Relaxed surfaces of TiZn3Pt10Ni2 (P4/mmm)

Miller indices refer to the conventional cell with roughly a = 5.5 Å, c = 7.5 Å. A slab's termination, or an adsorbate's site, needn't be the most stable one. Unless it was free, the lattice is the bulk crystal's, which may come from another functional.

A (101) slab (12 Ni, 60 Pt, 6 Ti and 18 Zn atoms), relaxed in r2SCAN with the first 32 atoms held:
96
Lattice="5.5263 0 0 0 18.5802 0 0 0 25.9117" pbc="T T F"
Pt 1.378 1.963 11.792
Pt 4.148 1.963 11.792
Pt 0 4.359 11.843
Zn 2.763 4.359 11.843
Zn 0 9.004 11.843
Ni 2.763 9.004 11.843
Pt 1.378 11.253 11.792
Pt 4.148 11.253 11.792
Pt 0 13.649 11.843
Zn 2.763 13.649 11.843
Zn 0 18.294 11.843
Ni 2.763 18.294 11.843
Pt 1.378 6.755 11.893
Pt 4.148 6.755 11.893
Pt 1.378 16.045 11.893
Pt 4.148 16.045 11.893
Pt 1.378 0.323 14.008
Pt 4.148 0.323 14.008
Pt 1.378 9.613 14.008
Pt 4.148 9.613 14.008
Ti 0 2.715 14.064
Pt 2.763 2.715 14.064
Pt 1.378 5.108 14.12
Pt 4.148 5.108 14.12
Ni 0 7.36 14.064
Zn 2.763 7.36 14.064
Ti 0 12.005 14.064
Pt 2.763 12.005 14.064
Pt 1.378 14.398 14.12
Pt 4.148 14.398 14.12
Ni 0 16.651 14.064
Zn 2.763 16.651 14.064
Zn 0 2.982 7.316
Zn 0 12.272 7.316
Pt 1.371 5.257 7.386
Pt 4.155 5.257 7.386
Pt 0 7.62 7.387
Zn 2.763 7.641 7.413
Pt 1.371 14.547 7.386
Pt 4.155 14.547 7.386
Pt 0 16.91 7.387
Zn 2.763 16.931 7.413
Pt 1.381 0.765 7.511
Pt 4.146 0.765 7.511
Ni 2.763 2.972 7.516
Pt 1.381 10.055 7.511
Pt 4.146 10.055 7.511
Ni 2.763 12.262 7.516
Ti 0 6.019 9.526
Ti 0 15.309 9.526
Ni 0 1.344 9.631
Zn 2.763 1.33 9.633
Pt 1.369 3.591 9.585
Pt 4.157 3.591 9.585
Pt 2.763 5.976 9.644
Ni 0 10.634 9.631
Zn 2.763 10.62 9.633
Pt 1.369 12.881 9.585
Pt 4.157 12.881 9.585
Pt 2.763 15.267 9.644
Pt 1.381 8.361 9.7
Pt 4.145 8.361 9.7
Pt 1.381 17.651 9.7
Pt 4.145 17.651 9.7
Pt 1.382 7.966 16.217
Pt 4.144 7.966 16.217
Pt 1.382 17.256 16.217
Pt 4.144 17.256 16.217
Pt 0 1.075 16.272
Zn 2.763 1.059 16.284
Pt 1.387 3.474 16.336
Pt 4.139 3.474 16.336
Zn 0 5.712 16.285
Ni 2.763 5.709 16.274
Zn 2.763 10.349 16.284
Pt 0 10.365 16.272
Pt 1.387 12.764 16.336
Pt 4.139 12.764 16.336
Zn 0 15.002 16.285
Ni 2.763 14.999 16.274
Ni 0 4.029 18.45
Pt 1.385 6.269 18.421
Pt 4.141 6.269 18.421
Ti 0 8.668 18.36
Ni 0 13.32 18.45
Pt 1.385 15.559 18.421
Pt 4.141 15.559 18.421
Ti 0 17.959 18.36
Pt 1.403 1.728 18.51
Pt 4.124 1.728 18.51
Pt 2.763 8.676 18.538
Pt 1.403 11.018 18.51
Pt 4.124 11.018 18.51
Pt 2.763 17.966 18.538
Zn 2.763 4.027 18.631
Zn 2.763 13.318 18.631

A (201) slab (8 Ni, 40 Pt, 4 Ti and 12 Zn atoms, net moment 0.3 μB), relaxed in r2SCAN with the first 24 atoms held:
64
Lattice="5.5263 0 0 0 15.925 0 0 0 25.0596" pbc="T T F"
Pt 1.378 2.773 11.169
Pt 4.148 2.773 11.169
Pt 1.378 10.733 11.175
Pt 4.148 10.733 11.175
Ni 0 0.625 11.851
Zn 2.763 0.625 11.851
Zn 0 8.588 11.851
Ni 2.763 8.588 11.851
Pt 1.378 6.442 12.527
Pt 4.148 6.442 12.527
Pt 1.378 14.402 12.533
Pt 4.148 14.402 12.533
Pt 0 4.127 13.147
Zn 2.763 4.127 13.147
Ti 0 12.089 13.147
Pt 2.763 12.089 13.147
Pt 1.378 1.812 13.767
Pt 4.148 1.812 13.767
Pt 1.378 9.777 13.76
Pt 4.148 9.777 13.76
Ni 0 7.629 14.442
Zn 2.763 7.629 14.442
Zn 0 15.591 14.442
Ni 2.763 15.591 14.442
Pt 1.371 0.263 7.426
Pt 4.155 0.263 7.426
Pt 2.763 13.94 7.915
Pt 0 6.014 8.105
Zn 2.763 6.022 8.115
Ti 0 14.03 8.139
Pt 1.394 3.764 8.605
Pt 4.132 3.764 8.605
Pt 1.399 11.758 8.622
Pt 4.127 11.758 8.622
Zn 0 1.65 9.144
Zn 2.763 9.558 9.08
Ni 2.763 1.611 9.27
Ni 0 9.602 9.273
Pt 1.398 7.505 9.902
Pt 4.129 7.505 9.902
Pt 1.38 15.388 9.98
Pt 4.147 15.388 9.98
Ti 0 5.126 10.471
Zn 2.763 13.066 10.548
Pt 2.763 5.114 10.582
Pt 0 13.048 10.578
Pt 1.377 5.469 15.065
Pt 4.149 5.469 15.065
Pt 1.398 13.386 15.159
Pt 4.129 13.386 15.159
Ti 0 3.142 15.736
Pt 0 11.136 15.736
Pt 2.763 3.118 15.816
Zn 2.763 11.118 15.758
Pt 1.383 0.854 16.35
Pt 4.143 0.854 16.35
Pt 1.388 8.806 16.318
Pt 4.138 8.806 16.318
Ni 0 14.707 16.809
Ni 2.763 6.717 16.9
Zn 2.763 14.673 16.958
Zn 0 6.784 17.114
Pt 1.351 4.61 17.575
Pt 4.175 4.61 17.575

A (100) slab (8 Ni, 40 Pt, 4 Ti and 12 Zn atoms), relaxed in r2SCAN with the first 32 atoms held:
64
Lattice="5.5263 0 0 0 14.9353 0 0 0 24.3678" pbc="T T F"
Pt 1.378 1.956 10.107
Pt 4.148 1.956 10.107
Pt 1.378 5.512 10.107
Pt 4.148 5.512 10.107
Pt 1.378 9.424 10.107
Pt 4.148 9.424 10.107
Pt 1.378 12.979 10.107
Pt 4.148 12.979 10.107
Pt 0 0 11.491
Zn 2.763 0 11.491
Ni 0 3.734 11.491
Zn 2.763 3.734 11.491
Pt 0 7.468 11.491
Zn 2.763 7.468 11.491
Ni 0 11.201 11.491
Zn 2.763 11.201 11.491
Pt 1.378 1.956 12.876
Pt 4.148 1.956 12.876
Pt 1.378 5.512 12.876
Pt 4.148 5.512 12.876
Pt 1.378 9.424 12.876
Pt 4.148 9.424 12.876
Pt 1.378 12.979 12.876
Pt 4.148 12.979 12.876
Ti 0 0 14.255
Pt 2.763 0 14.255
Zn 0 3.734 14.255
Ni 2.763 3.734 14.255
Ti 0 7.468 14.255
Pt 2.763 7.468 14.255
Zn 0 11.201 14.255
Ni 2.763 11.201 14.255
Pt 1.354 1.901 7.418
Pt 4.173 1.901 7.418
Pt 1.354 5.566 7.418
Pt 4.173 5.566 7.418
Pt 1.354 9.369 7.418
Pt 4.173 9.369 7.418
Pt 1.354 13.034 7.418
Pt 4.173 13.034 7.418
Zn 0 3.734 8.623
Zn 0 11.201 8.623
Ti 0 0 8.714
Pt 2.763 0 8.688
Ti 0 7.468 8.714
Pt 2.763 7.468 8.688
Ni 2.763 3.734 8.758
Ni 2.763 11.201 8.758
Pt 1.403 1.972 15.668
Pt 4.123 1.972 15.668
Pt 1.403 5.496 15.668
Pt 4.123 5.496 15.668
Pt 1.403 9.439 15.668
Pt 4.123 9.439 15.668
Pt 1.403 12.964 15.668
Pt 4.123 12.964 15.668
Ni 0 3.734 16.822
Ni 0 11.201 16.822
Pt 0 0 16.855
Zn 2.763 0 16.881
Pt 0 7.468 16.855
Zn 2.763 7.468 16.881
Zn 2.763 3.734 16.968
Zn 2.763 11.201 16.968

A (001) slab (4 Ni, 20 Pt, 2 Ti and 6 Zn atoms, net moment 0.2 μB), relaxed in r2SCAN with the first 16 atoms held:
32
Lattice="5.5263 0 0 0 5.5263 0 0 0 27.8577" pbc="T T F"
Ti 0 0 11.084
Pt 2.763 0 11.084
Pt 0 2.763 11.084
Zn 2.763 2.763 11.084
Pt 1.378 1.378 13.04
Pt 4.148 1.378 13.04
Pt 1.378 4.148 13.04
Pt 4.148 4.148 13.04
Zn 0 0 14.818
Ni 2.763 0 14.818
Ni 0 2.763 14.818
Zn 2.763 2.763 14.818
Pt 1.378 1.378 16.595
Pt 4.148 1.378 16.595
Pt 1.378 4.148 16.595
Pt 4.148 4.148 16.595
Zn 2.763 2.763 7.344
Zn 0 0 7.378
Ni 2.763 0 7.493
Ni 0 2.763 7.493
Pt 1.381 1.381 9.127
Pt 4.146 1.381 9.127
Pt 1.381 4.146 9.127
Pt 4.146 4.146 9.127
Pt 2.763 0 18.542
Pt 0 2.763 18.542
Ti 0 0 18.602
Zn 2.763 2.763 18.563
Pt 1.37 1.37 20.414
Pt 4.156 1.37 20.414
Pt 1.37 4.156 20.414
Pt 4.156 4.156 20.414
